Relaxed structures from a DFT study of the CsCl-type NiAl(110) / 15 atomic planes of Ta-terminated rock-salt TaN(111) / CsCl-type NiAl(110) junction

They can include metastable forms and reference structures, such as a clean host or a free molecule. Learned potentials proposed many of the starting structures, and made any amorphous part.

The stack (Al80N77Ni80Ta88), relaxed in r2SCAN under constraints:
325
Lattice="8.1417 0 0 0.1958 11.368 0 0 0 52" pbc="T T F"
Ni 2.035 0 6.5
Ni 6.106 0 6.5
Al 0.024 1.421 6.5
Al 4.095 1.421 6.5
Ni 2.084 2.842 6.5
Ni 6.155 2.842 6.5
Al 0.073 4.263 6.5
Al 4.144 4.263 6.5
Ni 2.133 5.684 6.5
Ni 6.204 5.684 6.5
Al 0.122 7.105 6.5
Al 4.193 7.105 6.5
Ni 2.182 8.526 6.5
Ni 6.253 8.526 6.5
Al 0.171 9.947 6.5
Al 4.242 9.947 6.5
Ni 0 0 8.53
Ni 4.071 0 8.53
Al 2.06 1.421 8.53
Al 6.131 1.421 8.53
Ni 0.049 2.842 8.53
Ni 4.12 2.842 8.53
Al 2.109 4.263 8.53
Al 6.18 4.263 8.53
Ni 0.098 5.684 8.53
Ni 4.169 5.684 8.53
Al 2.158 7.105 8.53
Al 6.229 7.105 8.53
Ni 0.147 8.526 8.53
Ni 4.218 8.526 8.53
Al 2.207 9.947 8.53
Al 6.278 9.947 8.53
Al 4.101 1.376 10.536
Al 8.152 1.404 10.537
Ni 2.086 2.825 10.509
Al 4.152 4.262 10.524
Al 8.203 4.294 10.523
Ni 2.135 5.742 10.511
Ni 2.212 11.309 10.519
Ni 6.161 2.83 10.595
Ni 6.176 5.71 10.578
Al 4.193 7.134 10.566
Al 8.253 7.125 10.573
Ni 2.18 8.541 10.585
Ni 6.244 8.534 10.566
Al 4.244 9.941 10.592
Al 8.299 9.931 10.576
Ni 6.311 11.343 10.596
Al 2.119 4.338 12.442
Al 2.035 1.316 12.474
Ni 4.096 2.779 12.481
Ni 0.078 2.884 12.479
Ni 4.17 5.684 12.535
Al 6.193 4.256 12.611
Ni 8.229 5.717 12.576
Al 2.166 7.118 12.632
Al 6.238 7.098 12.647
Ni 8.285 8.537 12.641
Ni 4.26 11.338 12.65
Ni 8.304 11.355 12.596
Al 6.108 1.439 12.651
Ni 4.207 8.535 12.661
Al 2.19 9.934 12.676
Al 6.249 9.946 12.69
Ni 2.068 2.834 14.196
Al 4.105 4.1 14.449
Al 8.151 1.624 14.503
Al 0.243 4.322 14.573
Ni 2.299 5.608 14.63
Al 4.293 6.941 14.603
Al 8.14 10.049 14.647
Ni 1.85 0.047 14.705
Al 3.922 1.393 14.653
Al 0.196 7.111 14.659
Al 4.272 9.938 14.723
Ni 6.137 2.951 14.809
Ni 6.28 5.539 14.781
Ni 6.221 8.362 14.799
Ni 2.233 8.506 14.783
Ni 6.076 0.321 14.885
Ta 2.295 2.878 16.67
Ta 0.086 0.577 16.923
Ta 4.502 5.02 16.892
Ta 1.462 5.989 16.932
Ta 6.162 10.034 16.882
Ta 5.187 1.835 17.049
Ta 7.337 3.918 17.008
Ta 6.743 6.996 16.954
Ta 3.806 8.102 16.966
Ta 0.858 8.963 16.963
Ta 3.16 11.117 17.023
N 7.093 2.063 18.012
N 1.087 4.12 18.03
N 3.251 6.28 18.135
N 1.653 1.351 18.155
N 3.863 3.341 18.187
N 5.577 8.352 18.178
N 2.602 9.371 18.204
N 4.957 11.327 18.154
N 6.128 5.393 18.294
N 7.715 10.411 18.307
N 0.289 7.419 18.353
Ta 3.493 1.478 19.264
Ta 5.758 3.527 19.331
Ta 1.43 10.83 19.273
Ta 6.306 0.644 19.449
Ta 8.035 5.573 19.365
Ta 0.386 2.633 19.493
Ta 2.573 4.665 19.5
Ta 2.197 7.653 19.472
Ta 4.387 9.67 19.474
Ta 4.875 6.761 19.552
Ta 7.095 8.782 19.666
N 8.144 0.746 20.555
N 2.289 2.769 20.559
N 4.494 4.863 20.561
N 6.785 6.88 20.621
N 0.866 9.125 20.644
N 3.088 11.231 20.666
N 5.046 1.956 20.779
N 7.267 4.141 20.799
N 1.403 6.182 20.842
N 5.968 10.365 20.823
N 3.604 8.318 20.954
Ta 6.999 2.255 21.827
Ta 1.052 4.29 21.92
Ta 3.327 6.403 21.93
Ta 5.55 8.461 21.94
Ta 1.535 1.252 22.004
Ta 3.757 3.453 22.035
Ta 7.859 10.531 22.007
Ta 6.016 5.458 22.069
Ta 8.255 7.526 22.097
Ta 2.379 9.677 22.13
Ta 4.462 0.251 22.167
N 5.677 3.556 23.058
N 7.942 5.635 23.134
N 6.321 0.623 23.186
N 2.003 7.754 23.171
N 4.298 9.759 23.188
N 3.331 1.687 23.251
N 0.321 2.742 23.36
N 2.565 4.963 23.354
N 4.812 6.993 23.41
N 7.034 9.076 23.415
N 1.135 11.19 23.525
Ta 2.181 3.099 24.377
Ta 4.476 5.083 24.441
Ta 0.803 9.288 24.449
Ta 5.106 2.06 24.549
Ta 6.718 7.18 24.472
Ta 3.069 11.304 24.496
Ta 7.109 4.209 24.557
Ta 1.286 6.259 24.642
Ta 3.517 8.352 24.62
Ta 5.772 10.438 24.62
Ta 7.789 1.123 24.726
N 0.881 4.382 25.645
N 1.584 1.394 25.72
N 3.222 6.449 25.658
N 5.437 8.546 25.702
N 7.652 10.585 25.748
N 3.775 3.52 25.827
N 5.966 5.646 25.933
N 8.235 7.823 25.905
N 4.328 0.591 25.994
N 6.669 2.657 26.008
N 2.309 9.862 25.951
Ta 7.903 5.917 26.927
Ta 6.264 0.78 27.011
Ta 1.974 7.97 27.033
Ta 4.229 10.055 27.032
Ta 0.441 2.83 27.096
Ta 2.444 4.981 27.103
Ta 3.073 1.956 27.211
Ta 4.677 7.103 27.157
Ta 6.944 9.119 27.204
Ta 1.028 11.227 27.181
Ta 5.369 3.941 27.275
N 6.611 7.218 28.128
N 2.738 0.047 28.243
N 0.712 9.332 28.237
N 4.985 2.077 28.299
N 7.229 4.297 28.293
N 4.219 5.353 28.402
N 7.75 1.404 28.519
N 1.229 6.417 28.467
N 3.448 8.648 28.464
N 5.743 10.653 28.481
N 1.874 3.483 28.594
Ta 3.088 6.789 29.485
Ta 5.367 8.73 29.522
Ta 1.534 1.581 29.584
Ta 3.793 3.587 29.618
Ta 6.015 5.788 29.649
Ta 8.029 7.877 29.646
Ta 7.633 10.881 29.555
Ta 4.223 0.637 29.723
Ta 6.499 2.749 29.732
Ta 2.196 9.946 29.713
Ta 0.551 4.784 29.826
N 4.142 10.089 30.7
N 6.148 0.857 30.811
N 1.778 8.042 30.831
N 0.284 2.898 30.854
N 2.504 5.084 30.875
N 0.766 0.159 31.031
N 4.658 7.176 30.987
N 6.88 9.282 31.008
N 3.057 2.176 31.092
N 5.262 4.27 31.094
N 7.548 6.294 31.097
Ta 0.651 9.625 31.986
Ta 2.676 0.278 32.101
Ta 4.977 2.375 32.152
Ta 7.165 4.406 32.16
Ta 1.244 6.395 32.205
Ta 3.36 8.737 32.179
Ta 5.55 10.754 32.18
Ta 7.657 1.466 32.288
Ta 1.792 3.512 32.322
Ta 4.059 5.562 32.39
Ta 6.316 7.576 32.38
N 8.173 7.997 33.347
N 7.458 10.989 33.3
N 1.423 1.646 33.359
N 5.145 9.037 33.45
N 4.3 0.759 33.517
N 3.687 3.698 33.466
N 5.898 5.687 33.5
N 2.789 7.079 33.499
N 2.169 10.055 33.475
N 6.464 2.919 33.622
N 0.457 4.976 33.641
Ta 0.215 3.12 34.644
Ta 2.364 5.204 34.605
Ta 4.587 7.291 34.629
Ta 0.808 0.044 34.699
Ta 6.088 1.049 34.721
Ta 7.464 6.463 34.731
Ta 6.888 9.445 34.691
Ta 3.94 10.305 34.688
Ta 3.05 2.018 34.76
Ta 1.584 8.374 34.771
Ta 5.254 4.159 34.983
Ni 1.413 4.091 36.845
Ni 1.477 6.721 36.767
Ni 1.273 1.503 36.872
Ni 5.703 6.996 36.948
Al 3.476 8.471 36.93
Ni 5.515 9.905 36.87
Ni 1.529 10.049 36.855
Al 3.261 0.102 37.05
Ni 5.254 1.436 37.023
Al 3.631 5.649 36.999
Al 7.751 8.362 37.006
Al 7.552 11.299 36.994
Al 7.311 2.721 37.08
Al 3.447 2.944 37.202
Al 7.543 5.421 37.153
Ni 5.485 4.208 37.455
Al 1.361 2.786 39.042
Al 1.445 5.603 39.003
Ni 3.49 7.072 39.003
Al 1.501 8.465 38.963
Al 5.559 8.477 38.977
Ni 3.542 9.876 38.991
Ni 7.606 9.874 39.012
Al 1.511 11.313 39.006
Al 5.583 11.293 39.021
Ni 7.466 1.325 39.076
Ni 3.383 1.36 39.118
Ni 7.587 7.057 39.059
Al 5.435 2.705 39.21
Ni 7.476 4.159 39.174
Ni 3.458 4.263 39.172
Al 5.519 5.726 39.179
Ni 1.377 1.333 41.075
Ni 5.418 1.301 41.142
Al 7.492 2.749 41.13
Al 3.401 2.781 41.129
Ni 1.392 4.212 41.059
Ni 5.467 4.218 41.144
Al 7.543 5.64 41.116
Al 3.452 5.667 41.117
Ni 1.438 7.069 41.057
Ni 5.537 7.102 41.134
Al 3.505 8.47 41.061
Al 7.592 8.481 41.078
Ni 1.505 9.877 41.088
Ni 5.569 9.871 41.068
Al 3.556 11.278 41.087
Al 7.638 11.286 41.08
Ni 3.384 1.359 43.123
Ni 7.455 1.359 43.123
Al 1.373 2.78 43.123
Al 5.444 2.78 43.123
Ni 3.433 4.201 43.123
Ni 7.504 4.201 43.123
Al 1.422 5.622 43.123
Al 5.493 5.622 43.123
Ni 3.482 7.043 43.123
Ni 7.553 7.043 43.123
Al 1.471 8.464 43.123
Al 5.542 8.464 43.123
Ni 3.531 9.885 43.123
Ni 7.602 9.885 43.123
Al 1.52 11.306 43.123
Al 5.591 11.306 43.123
Ni 1.349 1.359 45.153
Ni 5.42 1.359 45.153
Al 3.409 2.78 45.153
Al 7.48 2.78 45.153
Ni 1.398 4.201 45.153
Ni 5.469 4.201 45.153
Al 3.458 5.622 45.153
Al 7.529 5.622 45.153
Ni 1.447 7.043 45.153
Ni 5.518 7.043 45.153
Al 3.507 8.464 45.153
Al 7.578 8.464 45.153
Ni 1.496 9.885 45.153
Ni 5.567 9.885 45.153
Al 3.556 11.306 45.153
Al 7.627 11.306 45.153

The stack (Al80N77Ni80Ta88), relaxed in r2SCAN under constraints:
325
Lattice="8.1417 0 0 0.1958 11.368 0 0 0 52" pbc="T T F"
Ni 2.035 0 6.5
Ni 6.106 0 6.5
Al 0.024 1.421 6.5
Al 4.095 1.421 6.5
Ni 2.084 2.842 6.5
Ni 6.155 2.842 6.5
Al 0.073 4.263 6.5
Al 4.144 4.263 6.5
Ni 2.133 5.684 6.5
Ni 6.204 5.684 6.5
Al 0.122 7.105 6.5
Al 4.193 7.105 6.5
Ni 2.182 8.526 6.5
Ni 6.253 8.526 6.5
Al 0.171 9.947 6.5
Al 4.242 9.947 6.5
Ni 0 0 8.53
Ni 4.071 0 8.53
Al 2.06 1.421 8.53
Al 6.131 1.421 8.53
Ni 0.049 2.842 8.53
Ni 4.12 2.842 8.53
Al 2.109 4.263 8.53
Al 6.18 4.263 8.53
Ni 0.098 5.684 8.53
Ni 4.169 5.684 8.53
Al 2.158 7.105 8.53
Al 6.229 7.105 8.53
Ni 0.147 8.526 8.53
Ni 4.218 8.526 8.53
Al 2.207 9.947 8.53
Al 6.278 9.947 8.53
Al 4.104 1.417 10.522
Al 8.156 1.452 10.524
Ni 2.087 2.899 10.509
Ni 2.165 8.472 10.525
Al 4.251 9.905 10.537
Al 8.302 9.928 10.541
Ni 2.233 11.347 10.508
Ni 6.128 2.867 10.578
Al 4.145 4.291 10.563
Al 8.206 4.286 10.572
Ni 2.136 5.702 10.584
Ni 6.197 5.694 10.567
Al 4.197 7.101 10.588
Al 8.253 7.092 10.581
Ni 6.263 8.502 10.594
Ni 6.313 11.356 10.593
Al 2.07 1.49 12.437
Ni 0.033 0.043 12.483
Ni 4.114 2.835 12.524
Al 2.187 9.852 12.483
Ni 4.252 11.31 12.485
Al 6.146 1.421 12.609
Ni 8.187 2.884 12.574
Al 2.12 4.284 12.63
Al 6.194 4.253 12.647
Ni 0.101 5.696 12.646
Ni 4.22 8.498 12.642
Ni 8.258 8.517 12.612
Ni 4.167 5.693 12.65
Al 2.148 7.098 12.675
Al 6.212 7.103 12.689
Al 6.263 9.968 12.652
Ni 2.017 0.003 14.214
Al 4.052 1.262 14.456
Al 8.3 10.168 14.526
Al 0.183 1.493 14.564
Ni 2.236 2.762 14.607
Al 4.23 4.083 14.583
Al 4.075 9.913 14.641
Al 0.16 4.275 14.671
Al 4.263 7.084 14.704
Al 8.1 7.19 14.656
Ni 2.001 8.576 14.707
Ni 6.087 0.121 14.803
Ni 6.234 2.702 14.795
Ni 6.161 5.48 14.805
Ni 2.197 5.698 14.795
Ni 6.242 8.847 14.879
Ta 2.49 11.339 16.679
Ta 4.491 2.174 16.901
Ta 1.429 3.121 16.919
Ta 6.153 7.146 16.88
Ta 0.276 9.067 16.92
Ta 7.318 1.046 17.017
Ta 6.695 4.138 16.975
Ta 3.795 5.224 16.956
Ta 0.831 6.105 16.987
Ta 3.135 8.181 16.999
Ta 5.389 10.35 17.004
N 1.096 1.254 18.009
N 4.971 8.545 18.034
N 7.247 10.511 18.041
N 3.229 3.426 18.143
N 3.854 0.427 18.182
N 2.552 6.413 18.247
N 1.87 9.802 18.166
N 6.142 2.506 18.306
N 0.267 4.505 18.34
N 5.475 5.541 18.279
N 7.678 7.555 18.327
Ta 5.727 0.635 19.305
Ta 1.425 7.949 19.276
Ta 8.041 2.656 19.396
Ta 4.254 7.072 19.435
Ta 3.691 9.916 19.352
Ta 0.57 11.145 19.446
Ta 2.581 1.782 19.501
Ta 2.121 4.673 19.501
Ta 6.454 9.091 19.503
Ta 4.84 3.859 19.605
Ta 7.124 5.818 19.63
N 0.227 9.251 20.547
N 4.492 1.948 20.581
N 6.765 3.96 20.646
N 2.441 11.281 20.553
N 0.807 6.291 20.72
N 6.001 7.278 20.657
N 7.266 1.169 20.807
N 3.67 5.418 20.809
N 2.97 8.364 20.791
N 5.208 10.579 20.779
N 1.345 3.284 20.904
Ta 1.05 1.416 21.917
Ta 3.293 3.488 21.922
Ta 4.891 8.717 21.867
Ta 7.103 10.67 21.919
Ta 5.545 5.532 21.954
Ta 7.597 7.795 22.023
Ta 1.703 9.88 22.034
Ta 3.739 0.506 22.053
Ta 5.991 2.555 22.074
Ta 0.086 4.647 22.122
Ta 2.387 6.623 22.182
N 5.657 0.684 23.131
N 3.606 9.979 23.113
N 7.893 2.737 23.169
N 2.015 4.772 23.188
N 4.264 7.009 23.174
N 1.262 8.079 23.2
N 0.497 11.342 23.35
N 2.544 1.999 23.39
N 4.775 4.102 23.419
N 7.046 6.204 23.426
N 6.357 9.154 23.407
Ta 6.704 4.295 24.447
Ta 8.259 9.487 24.366
Ta 2.192 0.106 24.466
Ta 4.442 2.209 24.454
Ta 0.815 6.334 24.494
Ta 2.947 8.437 24.543
Ta 7.144 1.292 24.639
Ta 1.263 3.357 24.634
Ta 3.531 5.448 24.634
Ta 5.081 10.649 24.585
Ta 5.735 7.434 24.706
N 7.004 10.756 25.639
N 0.925 1.464 25.685
N 3.156 3.551 25.72
N 5.421 5.566 25.735
N 7.642 7.809 25.726
N 4.668 8.888 25.838
N 3.696 0.791 25.898
N 5.953 2.809 25.915
N 1.636 9.908 25.888
N 8.181 4.896 25.953
N 2.245 6.99 26.014
Ta 3.516 10.298 26.917
Ta 5.589 0.91 27
Ta 7.847 3.003 26.997
Ta 1.964 5.076 26.991
Ta 4.186 7.097 27.033
Ta 0.132 0.024 27.137
Ta 6.417 9.24 27.116
Ta 2.408 2.07 27.189
Ta 4.661 4.151 27.184
Ta 6.908 6.255 27.173
Ta 0.993 8.256 27.259
N 2.04 0.168 28.207
N 4.333 2.254 28.224
N 6.561 4.36 28.244
N 2.918 8.575 28.22
N 0.657 6.389 28.282
N 7.107 1.584 28.445
N 5.037 10.702 28.43
N 1.219 3.626 28.461
N 3.453 5.677 28.497
N 5.671 7.744 28.519
N 8.058 9.693 28.492
Ta 0.893 1.716 29.511
Ta 6.885 11.12 29.469
Ta 3.124 3.803 29.552
Ta 5.374 5.856 29.583
Ta 7.588 7.869 29.599
Ta 1.737 9.946 29.63
Ta 3.562 0.803 29.677
Ta 5.824 2.873 29.712
Ta 8.053 4.941 29.718
Ta 2.191 7.059 29.713
Ta 4.396 9.017 29.758
N 7.771 3.072 30.728
N 5.428 0.947 30.838
N 1.838 5.191 30.824
N 4.095 7.155 30.848
N 6.327 9.369 30.848
N 0.164 0.069 30.913
N 2.356 2.397 30.985
N 4.617 4.416 31.048
N 3.318 10.446 31.016
N 6.873 6.451 31.075
N 0.942 8.472 31.08
Ta 1.983 0.548 32.005
Ta 4.282 2.506 32.024
Ta 7.002 1.684 32.131
Ta 6.53 4.582 32.126
Ta 2.853 8.626 32.138
Ta 1.073 3.702 32.236
Ta 0.6 6.582 32.197
Ta 5.059 10.654 32.221
Ta 3.379 5.731 32.317
Ta 5.616 7.814 32.28
Ta 7.889 9.774 32.357
N 0.707 1.856 33.301
N 2.971 3.858 33.326
N 1.631 10.173 33.313
N 3.639 0.821 33.351
N 5.254 5.932 33.442
N 6.771 11.315 33.388
N 5.89 2.932 33.486
N 7.436 7.919 33.473
N 8.02 5.098 33.623
N 2.058 7.218 33.607
N 4.331 9.167 33.605
Ta 1.798 5.307 34.614
Ta 3.916 7.366 34.641
Ta 6.172 9.538 34.626
Ta 0.141 0.257 34.653
Ta 5.323 1.132 34.677
Ta 2.426 2.22 34.658
Ta 7.687 3.234 34.717
Ta 4.629 4.183 34.729
Ta 0.884 8.666 34.718
Ta 3.161 10.581 34.754
Ta 6.811 6.37 34.951
Ni 6.929 0.679 36.848
Ni 2.972 0.89 36.83
Ni 2.893 3.667 36.838
Ni 3.023 6.249 36.842
Ni 3.079 8.888 36.753
Ni 7.316 9.171 36.926
Al 5.06 10.653 36.928
Al 0.826 2.097 36.965
Al 4.901 2.29 37.046
Ni 6.892 3.618 37.03
Al 5.246 7.827 36.993
Al 1.223 10.549 36.981
Al 0.803 4.882 37.073
Al 1.021 7.584 37.122
Al 5.07 5.114 37.168
Ni 7.112 6.372 37.414
Al 3.11 10.638 38.947
Ni 0.881 0.676 38.99
Ni 4.958 0.681 38.981
Al 2.932 2.12 38.985
Al 7.004 2.091 39.004
Al 2.978 4.95 39.027
Al 3.058 7.774 38.986
Ni 1.061 9.228 39.028
Ni 5.103 9.242 38.991
Al 7.172 10.644 38.961
Ni 0.936 3.487 39.06
Ni 5.01 3.542 39.106
Ni 5.068 6.429 39.146
Al 7.054 4.887 39.195
Ni 0.951 6.33 39.153
Al 7.133 7.888 39.151
Ni 3.004 6.383 41.043
Ni 3.054 9.239 41.042
Al 5.119 10.64 41.046
Ni 2.924 0.679 41.067
Ni 6.984 0.672 41.051
Al 0.914 2.086 41.062
Al 4.975 2.082 41.069
Ni 2.992 3.505 41.056
Ni 7.033 3.474 41.125
Al 0.965 4.919 41.111
Al 5.016 4.955 41.112
Ni 7.084 6.392 41.127
Al 1.015 7.812 41.094
Al 5.066 7.834 41.096
Ni 7.151 9.269 41.109
Al 1.063 10.649 41.056
Ni 0.877 0.688 43.104
Ni 4.948 0.688 43.104
Al 2.937 2.109 43.104
Al 7.007 2.109 43.104
Ni 0.926 3.53 43.104
Ni 4.996 3.53 43.104
Al 2.986 4.951 43.104
Al 7.056 4.951 43.104
Ni 0.975 6.372 43.104
Ni 5.045 6.372 43.104
Al 3.034 7.793 43.104
Al 7.105 7.793 43.104
Ni 1.024 9.214 43.104
Ni 5.094 9.214 43.104
Al 3.083 10.635 43.104
Al 7.154 10.635 43.104
Ni 2.912 0.688 45.134
Ni 6.983 0.688 45.134
Al 0.901 2.109 45.134
Al 4.972 2.109 45.134
Ni 2.961 3.53 45.134
Ni 7.032 3.53 45.134
Al 0.95 4.951 45.134
Al 5.021 4.951 45.134
Ni 3.01 6.372 45.134
Ni 7.081 6.372 45.134
Al 0.999 7.793 45.134
Al 5.07 7.793 45.134
Ni 3.059 9.214 45.134
Ni 7.13 9.214 45.134
Al 1.048 10.635 45.134
Al 5.119 10.635 45.134
